Relaxed structures from a DFT study of the reaction O-H* + O-Ru(EtCp)* → (O)2Ru* + EtCpH (later ligand exchange; following O-H* + Ru(EtCp)(dmpd) → O-Ru(EtCp)* + Hdmpd; the grafted Ru is bonded to one O and one OH of the surface; dmpd = 2,4-dimethylpentadienyl) on amorphous SiO2 with 4.1 OH per nm²

They can include metastable forms and reference structures, such as a clean host or a free molecule. Learned potentials proposed many of the starting structures, and made any amorphous part.

A slab (H10O60RuSi29, net moment 4 μB), relaxed in r2SCAN+rVV10 with the first 34 atoms held:
100
Lattice="12.0481 0 0 -0.1842 12.0409 0 0 0 27.5" pbc="T T F"
H 6.495 8.504 6
H 1.397 2.37 6.221
H 5.891 4.253 6.189
H 11.44 11.547 6.236
O 0.269 11.59 6.618
O 0.771 2.226 6.933
O 8.161 3.645 7.092
H 10.634 4.226 7.212
Si 6.606 3.958 7.436
Si 6.571 8.685 7.449
Si 0.771 0.764 7.654
O 7.192 10.182 7.744
H 2.94 4.14 7.884
Si 9.444 3.98 8.027
O 5.941 2.668 8.148
O 7.549 7.546 8.092
O 5.076 8.57 8.086
O 2.237 0.405 8.21
O 6.488 5.182 8.481
O 9.145 0.083 8.704
O 11.695 0.874 8.784
O 9.067 5.368 8.81
O 3.884 10.753 8.875
O 9.703 2.679 8.951
Si 7.654 6.183 8.968
Si 7.948 10.878 9
Si 3.326 0.06 9.346
Si 10.2 1.178 9.301
Si 4.285 9.267 9.312
O 8.806 9.659 9.647
O 2.968 8.441 9.835
O 6.863 11.426 10.101
O 5.329 9.28 10.562
O 2.308 11.819 10.685
Si 3.027 4.289 9.324
O 3.053 5.886 9.455
O 4.474 1.158 9.658
Si 5.366 2.508 9.662
O 4.389 3.739 9.994
O 1.813 3.566 10.119
O 7.334 6.394 10.546
Si 2.859 7.015 10.561
O 6.553 2.62 10.765
O 10.358 1.1 10.902
O 1.4 6.76 11.224
Si 9.189 9.504 11.204
O 11.755 3.277 11.542
O 10.659 10.03 11.527
Si 1.325 3.295 11.643
O 4.128 7.045 11.587
O 9.06 3.195 11.73
O 9.016 7.98 11.671
Si 7.088 11.502 11.73
Si 10.466 2.379 11.902
Si 4.979 8.4 11.927
O 7.971 0.874 12.032
Si 7.628 2.45 11.963
Si 7.705 7.066 11.957
Si 1.976 0.269 12.129
O 8.137 10.336 12.106
O 1.958 1.901 12.206
O 0.29 11.806 12.354
O 6.426 7.937 12.512
O 1.773 4.558 12.585
Si 1.189 6.082 12.688
O 5.864 11.379 12.785
O 4.055 9.25 12.936
Si 11.384 10.618 12.85
O 8.162 6.106 13.174
O 2.683 11.554 13.241
O 11.731 6.007 13.297
O 10.703 1.875 13.409
O 7.118 2.85 13.442
O 0.14 9.349 13.448
O 1.915 7.183 13.649
H 8.976 8.814 13.759
O 10.32 11.292 13.887
Si 3.32 10.26 13.983
Si 1.085 8.403 14.372
Si 10.243 0.759 14.482
O 9.095 8.277 14.547
Si 5.861 11.434 14.455
Si 8.621 6.678 14.64
O 8.698 1.062 14.826
Si 7.362 1.992 14.821
O 6.144 0.931 14.932
Si 11.516 6.137 14.934
O 2.242 9.425 14.879
O 4.434 10.857 14.967
O 6.998 10.508 15.093
O 9.935 5.926 15.199
O 0.083 7.6 15.381
Ru 6.94 8.648 15.608
O 0.312 5.024 15.74
O 7.388 6.714 15.672
O 11.195 1.015 15.769
H -0.005 4.118 15.755
H 7.049 3.886 15.991
O 7.439 3.012 16.063
H 11.036 0.52 16.573

A slab (H10O60RuSi29), relaxed in r2SCAN+rVV10 with the first 34 atoms held:
100
Lattice="12.0481 0 0 -0.1842 12.0409 0 0 0 27.5" pbc="T T F"
H 6.495 8.504 6
H 1.397 2.37 6.221
H 5.891 4.253 6.189
H 11.44 11.547 6.236
O 0.269 11.59 6.618
O 0.771 2.226 6.933
O 8.161 3.645 7.092
H 10.634 4.226 7.212
Si 6.606 3.958 7.436
Si 6.571 8.685 7.449
Si 0.771 0.764 7.654
O 7.192 10.182 7.744
H 2.94 4.14 7.884
Si 9.444 3.98 8.027
O 5.941 2.668 8.148
O 7.549 7.546 8.092
O 5.076 8.57 8.086
O 2.237 0.405 8.21
O 6.488 5.182 8.481
O 9.145 0.083 8.704
O 11.695 0.874 8.784
O 9.067 5.368 8.81
O 3.884 10.753 8.875
O 9.703 2.679 8.951
Si 7.654 6.183 8.968
Si 7.948 10.878 9
Si 3.326 0.06 9.346
Si 10.2 1.178 9.301
Si 4.285 9.267 9.312
O 8.806 9.659 9.647
O 2.968 8.441 9.835
O 6.863 11.426 10.101
O 5.329 9.28 10.562
O 2.308 11.819 10.685
Si 3.009 4.294 9.33
O 3.011 5.891 9.456
O 4.472 1.162 9.658
Si 5.362 2.514 9.668
O 4.379 3.745 9.988
O 1.797 3.595 10.152
O 7.296 6.455 10.519
Si 2.851 7.018 10.57
O 6.527 2.617 10.806
O 10.333 1.099 10.905
Si 9.198 9.479 11.216
O 1.412 6.789 11.281
O 10.677 10.009 11.507
O 11.725 3.276 11.558
O 4.14 7.025 11.571
Si 1.296 3.315 11.671
O 8.992 7.965 11.728
Si 7.095 11.484 11.705
O 9.026 3.176 11.784
Si 10.443 2.365 11.923
Si 7.645 7.093 11.948
Si 4.954 8.403 11.912
Si 7.591 2.436 12.021
Si 2.007 0.287 12.141
O 7.929 0.857 12.084
O 8.175 10.36 12.101
O 1.954 1.921 12.212
O 0.323 11.806 12.374
O 6.39 7.965 12.53
O 1.708 4.577 12.637
O 5.844 11.26 12.699
Si 1.189 6.124 12.751
O 3.952 9.245 12.849
Si 11.407 10.607 12.823
O 7.93 5.958 13.061
O 2.763 11.623 13.263
O 10.706 1.835 13.412
O 11.731 6.139 13.353
O 0.216 9.351 13.371
O 7.084 2.79 13.519
O 1.959 7.196 13.718
O 10.327 11.257 13.87
Si 3.364 10.279 13.955
Si 1.155 8.477 14.367
H 7.995 10.286 14.395
Si 5.963 11.235 14.352
Si 10.284 0.72 14.502
Si 8.527 5.931 14.553
O 9.716 7.012 14.719
O 6.225 0.705 14.864
O 8.759 1.083 14.909
Si 7.331 1.873 14.863
Si 11.273 6.551 14.887
O 2.276 9.51 14.885
O 7.151 10.262 14.857
O 4.578 10.655 14.932
O 8.934 4.518 15.181
O 0.133 7.793 15.423
H 6.542 6.893 15.482
O 7.306 6.337 15.67
O 11.258 0.754 15.789
H 10.657 4.731 15.868
O 11.432 5.321 15.914
O 7 2.728 16.203
H 11.241 1.523 16.361
Ru 7.438 4.493 16.536

A slab (H10O60RuSi29, net moment 2 μB), relaxed in r2SCAN+rVV10 with the first 34 atoms held:
100
Lattice="12.0481 0 0 -0.1842 12.0409 0 0 0 27.5" pbc="T T F"
H 6.495 8.504 6
H 1.397 2.37 6.221
H 5.891 4.253 6.189
H 11.44 11.547 6.236
O 0.269 11.59 6.618
O 0.771 2.226 6.933
O 8.161 3.645 7.092
H 10.634 4.226 7.212
Si 6.606 3.958 7.436
Si 6.571 8.685 7.449
Si 0.771 0.764 7.654
O 7.192 10.182 7.744
H 2.94 4.14 7.884
Si 9.444 3.98 8.027
O 5.941 2.668 8.148
O 7.549 7.546 8.092
O 5.076 8.57 8.086
O 2.237 0.405 8.21
O 6.488 5.182 8.481
O 9.145 0.083 8.704
O 11.695 0.874 8.784
O 9.067 5.368 8.81
O 3.884 10.753 8.875
O 9.703 2.679 8.951
Si 7.654 6.183 8.968
Si 7.948 10.878 9
Si 3.326 0.06 9.346
Si 10.2 1.178 9.301
Si 4.285 9.267 9.312
O 8.806 9.659 9.647
O 2.968 8.441 9.835
O 6.863 11.426 10.101
O 5.329 9.28 10.562
O 2.308 11.819 10.685
Si 3.009 4.291 9.331
O 3.008 5.889 9.457
O 4.473 1.162 9.658
Si 5.366 2.514 9.672
O 4.381 3.744 9.988
O 1.798 3.591 10.154
O 7.295 6.452 10.52
Si 2.851 7.017 10.569
O 6.521 2.613 10.823
O 10.334 1.095 10.904
Si 9.209 9.482 11.211
O 1.412 6.787 11.282
O 10.691 10.006 11.499
O 11.723 3.268 11.563
O 4.142 7.022 11.568
Si 1.294 3.31 11.673
O 9 7.968 11.712
Si 7.1 11.475 11.705
O 9.023 3.168 11.795
Si 10.44 2.357 11.928
Si 7.647 7.108 11.94
Si 4.952 8.402 11.909
Si 7.59 2.425 12.038
Si 2.013 0.284 12.144
O 7.933 0.848 12.081
O 8.188 10.359 12.1
O 1.954 1.917 12.215
O 0.336 11.792 12.385
O 6.393 7.982 12.522
O 1.702 4.573 12.639
O 5.855 11.243 12.706
Si 1.186 6.121 12.752
O 3.942 9.242 12.839
Si 11.418 10.59 12.822
O 7.944 6.006 13.078
O 2.777 11.625 13.265
O 10.704 1.821 13.416
O 11.729 6.141 13.36
O 0.216 9.328 13.372
O 7.103 2.755 13.548
O 1.965 7.187 13.716
O 10.336 11.235 13.87
Si 3.365 10.272 13.953
Si 1.164 8.465 14.369
H 8.01 10.275 14.439
Si 5.97 11.205 14.359
Si 10.293 0.697 14.502
Si 8.452 6.119 14.601
O 9.728 7.095 14.721
O 6.235 0.667 14.887
O 8.768 1.039 14.912
Si 7.341 1.838 14.901
Si 11.26 6.565 14.885
O 2.277 9.507 14.883
O 7.145 10.207 14.858
O 4.585 10.624 14.932
O 8.754 4.699 15.303
O 0.155 7.775 15.435
H 6.649 7.376 15.47
O 7.233 6.626 15.628
O 11.277 0.734 15.782
H 10.552 4.788 15.933
O 11.362 5.324 15.908
O 7.064 2.681 16.242
Ru 7.094 4.565 16.316
H 11.246 1.491 16.369
